Relaxed crystal structures

LiUI6 (C2), relaxed in r2SCAN+rVV10:
{"group": "C2", "cell": {"a": 7.341, "b": 12.638, "c": 7.233, "beta": 109.1}, "sites": [["Li", "2a", 0, 0, 0], ["U", "2b", 0, 0.1459, 0.5], ["I", "4c", 0.2373, 0.9802, 0.7525], ["I", "4c", 0.24, 0.3068, 0.7499], ["I", "4c", 0.2547, 0.1446, 0.2619]]}

Cs2Li3I5 (C2/m), relaxed in r2SCAN+rVV10:
{"group": "C2/m", "cell": {"a": 16.649, "b": 4.653, "c": 10.835, "beta": 115.59}, "sites": [["Li", "2a", 0, 0, 0], ["Li", "4i", 0.5512, 0, 0.2929], ["Cs", "4i", 0.8159, 0, 0.2743], ["I", "2d", 0, 0.5, 0.5], ["I", "4i", 0.3972, 0, 0.0588], ["I", "4i", 0.1418, 0, 0.3079]]}

Li3YI6 (R-3), relaxed in r2SCAN+rVV10:
{"group": "R-3", "cell": {"a": 7.372, "c": 20.75}, "sites": [["Y", "3a", 0, 0, 0], ["Li", "3b", 0, 0, 0.5], ["Li", "6c", 0, 0, 0.328], ["I", "18f", 0.3318, -0.0055, 0.2503]]}

Li3LaI6 (Amm2), relaxed in r2SCAN+rVV10:
{"group": "Amm2", "cell": {"a": 10.718, "b": 4.432, "c": 14.251}, "sites": [["La", "2a", 0, 0, 0.748], ["Li", "4c", 0.2759, 0, 0.0202], ["Li", "2b", 0.5, 0, 0.7478], ["I", "2a", 0, 0, 0.078], ["I", "4c", 0.1775, 0, 0.3534], ["I", "4c", 0.2926, 0, 0.6407], ["I", "2b", 0.5, 0, 0.9306]]}

Cs2Li3I5 (Immm), relaxed in r2SCAN+rVV10:
{"group": "Immm", "cell": {"a": 5.4, "b": 5.531, "c": 26.354}, "sites": [["Li", "2a", 0, 0, 0], ["Li", "4j", 0.5, 0, 0.2102], ["Cs", "4j", 0.5, 0, 0.6389], ["I", "2d", 0.5, 0, 0.5], ["I", "4j", 0.5, 0, 0.1073], ["I", "4i", 0, 0, 0.2502]]}

K2Li3I5 (Immm), relaxed in r2SCAN+rVV10:
{"group": "Immm", "cell": {"a": 4.566, "b": 5.691, "c": 26.664}, "sites": [["Li", "2a", 0, 0, 0], ["Li", "4j", 0.5, 0, 0.2091], ["K", "4j", 0.5, 0, 0.6233], ["I", "2d", 0.5, 0, 0.5], ["I", "4j", 0.5, 0, 0.103], ["I", "4i", 0, 0, 0.2769]]}

NaLi4I5 (P3m1), relaxed in r2SCAN+rVV10:
{"group": "P3m1", "cell": {"a": 4.328, "c": 17.987}, "sites": [["Li", "1b", "1/3", "2/3", 0.0685], ["Na", "1c", "2/3", "1/3", 0.3087], ["Li", "1b", "1/3", "2/3", 0.5076], ["Li", "1a", 0, 0, 0.6977], ["Li", "1c", "2/3", "1/3", 0.8875], ["I", "1a", 0, 0, -0.0048], ["I", "1b", "1/3", "2/3", 0.2126], ["I", "1a", 0, 0, 0.4252], ["I", "1c", "2/3", "1/3", 0.6146], ["I", "1b", "1/3", "2/3", 0.8045]]}

Li4AgI5 (R3m), relaxed in r2SCAN+rVV10:
{"group": "R3m", "cell": {"a": 4.297, "c": 53.204}, "sites": [["Li", "3a", 0, 0, 0.3582], ["Ag", "3a", 0, 0, 0.103], ["Li", "3a", 0, 0, 0.1675], ["Li", "3a", 0, 0, 0.8986], ["Li", "3a", 0, 0, 0.6297], ["I", "3a", 0, 0, 0.0004], ["I", "3a", 0, 0, 0.4074], ["I", "3a", 0, 0, 0.8065], ["I", "3a", 0, 0, 0.5377], ["I", "3a", 0, 0, 0.2689]]}

Li4AgI5 (R3m), relaxed in r2SCAN+rVV10:
{"group": "R3m", "cell": {"a": 4.277, "c": 55.435}, "sites": [["Li", "3a", 0, 0, 0.3581], ["Ag", "3a", 0, 0, 0.451], ["Li", "3a", 0, 0, 0.1768], ["Li", "3a", 0, 0, 0.9048], ["Li", "3a", 0, 0, 0.6332], ["I", "3a", 0, 0, -0.0016], ["I", "3a", 0, 0, 0.4034], ["I", "3a", 0, 0, 0.8132], ["I", "3a", 0, 0, 0.5414], ["I", "3a", 0, 0, 0.2698]]}

Rb2Li3I5 (C2/m), relaxed in r2SCAN+rVV10:
{"group": "C2/m", "cell": {"a": 15.828, "b": 4.608, "c": 10.852, "beta": 116.52}, "sites": [["Li", "2a", 0, 0, 0], ["Li", "4i", 0.5581, 0, 0.298], ["Rb", "4i", 0.8204, 0, 0.2676], ["I", "2d", 0, 0.5, 0.5], ["I", "4i", 0.3933, 0, 0.0612], ["I", "4i", 0.1526, 0, 0.3062]]}

Li3In2I5 (C2/m), relaxed in r2SCAN+rVV10:
{"group": "C2/m", "cell": {"a": 15.193, "b": 4.507, "c": 10.933, "beta": 118.24}, "sites": [["Li", "2a", 0, 0, 0], ["Li", "4i", 0.5683, 0, 0.3107], ["In", "4i", 0.8248, 0, 0.2538], ["I", "2d", 0, 0.5, 0.5], ["I", "4i", 0.3906, 0, 0.0642], ["I", "4i", 0.1638, 0, 0.3001]]}

Cs2Li3I5 (C2/m), relaxed in r2SCAN:
{"group": "C2/m", "cell": {"a": 16.829, "b": 4.72, "c": 11.015, "beta": 115.47}, "sites": [["Li", "2a", 0, 0, 0], ["Li", "4i", 0.55, 0, 0.2928], ["Cs", "4i", 0.8152, 0, 0.2731], ["I", "2d", 0, 0.5, 0.5], ["I", "4i", 0.3981, 0, 0.0608], ["I", "4i", 0.1386, 0, 0.302]]}
